Relaxed structures: Zn0.875Cd0.125S0.6875Te0.3125/Cd0.1875Mg0.8125S on GaAs(001)

Each layer is strained to the substrate's lattice, and an alloy is one quasirandom cell.

Bulk Zn0.875Cd0.125S0.6875Te0.3125, strained in its (001) plane (2 Cd, 11 S, 5 Te and 14 Zn atoms), relaxed in r2SCAN+rVV10:
32
Lattice="7.9917 0 0 0 7.9917 0 0 0 11.2842" pbc="T T T"
Zn 4.021 4.013 0.385
Zn 3.905 0.031 0.511
Zn 7.963 3.791 0.498
Zn 0.145 0.198 0.646
S 2.034 0.188 1.971
Te 2.015 3.872 2.024
Te 6.014 0.037 2.09
Te 5.983 3.948 2.129
Cd 1.783 6.176 3.473
Zn 1.989 1.861 3.666
Zn 6.2 6.008 3.675
Zn 6.008 1.962 3.816
S 3.961 1.832 4.963
Te 4.032 6.069 5.05
S 0.03 1.968 5.081
S 7.932 6.008 5.22
Zn 7.989 3.958 6.447
Zn 7.967 0.031 6.477
Cd 3.986 3.781 6.521
Zn 3.989 0.146 6.551
S 1.988 0.058 7.77
S 5.981 0.07 7.785
S 1.876 3.946 7.864
S 6.104 3.947 7.881
Zn 2.106 6.016 8.984
Zn 5.881 6.037 9.021
Zn 1.977 1.978 9.144
Zn 6.015 1.969 9.166
S 0.008 1.944 10.418
S 3.992 1.989 10.417
S 3.977 6.034 10.412
Te 0.017 6.033 10.492

A superlattice of the two layers (7 Cd, 20 Mg, 39 S, 9 Te and 21 Zn atoms), relaxed in r2SCAN:
96
Lattice="7.9917 0 0 0 7.9917 0 0 0 34.1602" pbc="T T T"
Zn 7.974 3.966 0.428
Zn 0.137 0.072 0.532
Zn 4.025 4.017 0.536
Zn 3.902 0.031 0.647
S 1.971 0.162 1.971
Te 6.071 0.013 2.098
Te 1.964 3.89 2.052
Te 6.043 3.973 2.15
Cd 1.767 6.181 3.511
Zn 1.956 1.853 3.652
Zn 6.2 6.01 3.717
Zn 6.036 1.959 3.793
S 3.963 1.833 4.917
S 0.029 1.966 5.094
Te 4.027 6.073 5.061
S 7.928 6.002 5.254
Zn 7.966 0.034 6.479
Zn 3.986 0.164 6.535
Cd 3.982 3.766 6.505
Zn 7.989 3.947 6.466
S 1.988 0.063 7.758
S 5.977 0.079 7.771
S 1.879 3.943 7.864
S 6.096 3.945 7.879
Zn 2.091 6.021 8.973
Zn 5.883 6.045 9.001
Zn 1.97 1.973 9.14
Zn 6.017 1.966 9.159
S 0.005 1.932 10.42
S 3.989 1.979 10.387
S 3.974 6.044 10.379
Te 0.009 6.05 10.488
Zn 4.019 4.016 11.603
Zn 3.907 0.031 11.768
Zn 7.964 3.795 11.758
Zn 0.14 0.202 11.96
S 2.058 0.2 13.253
Te 2.034 3.882 13.251
Te 5.96 3.938 13.35
Te 5.981 0.034 13.382
Cd 1.851 6.17 14.723
Zn 2.06 1.901 14.918
Zn 6.135 5.968 14.92
Zn 5.953 1.988 15.071
S 0.045 2.012 16.225
S 3.962 1.96 16.342
S 7.931 5.942 16.364
Te 4.03 6 16.396
Cd 7.968 0.026 17.806
Mg 0.008 3.937 17.757
Mg 3.969 3.801 17.928
Mg 3.993 0.162 17.971
S 6.022 3.93 19.238
S 2.01 0.024 19.34
S 1.949 3.942 19.265
S 5.96 0.036 19.359
Mg 2.015 5.962 20.649
Mg 5.965 5.95 20.633
Mg 1.984 2.003 20.736
Mg 5.994 2.017 20.742
S 7.982 5.976 21.995
S 3.988 1.999 22.131
S 7.987 1.996 22.092
S 3.994 5.974 22.087
Mg 3.993 3.999 23.519
Mg 3.995 7.971 23.511
Cd 0.001 4.02 23.591
Cd 0 7.95 23.574
S 2.082 3.999 25.012
S 5.908 3.998 25.009
S 2.076 7.981 25.018
S 5.914 7.981 25.014
Mg 2.032 2.001 26.398
Mg 5.967 1.999 26.392
Mg 2.032 5.985 26.407
Mg 5.966 5.986 26.401
S 0.001 2.069 27.739
S 0.001 5.926 27.74
S 4.004 2.005 27.835
S 4.002 5.99 27.832
Cd 0.01 0.002 29.203
Mg 4.017 4.004 29.235
Mg 7.988 4 29.23
Mg 4.004 7.988 29.207
S 2.009 4.011 30.612
S 6.001 4.02 30.657
S 2.072 7.99 30.664
S 5.938 7.982 30.662
Mg 2.048 2.02 32.008
Mg 5.972 1.995 32.021
Mg 2.022 5.987 32.038
Mg 5.992 6.016 32.085
S 0.019 1.988 33.33
S 0.035 6.031 33.433
S 4.006 1.997 33.452
S 3.984 6.036 33.483
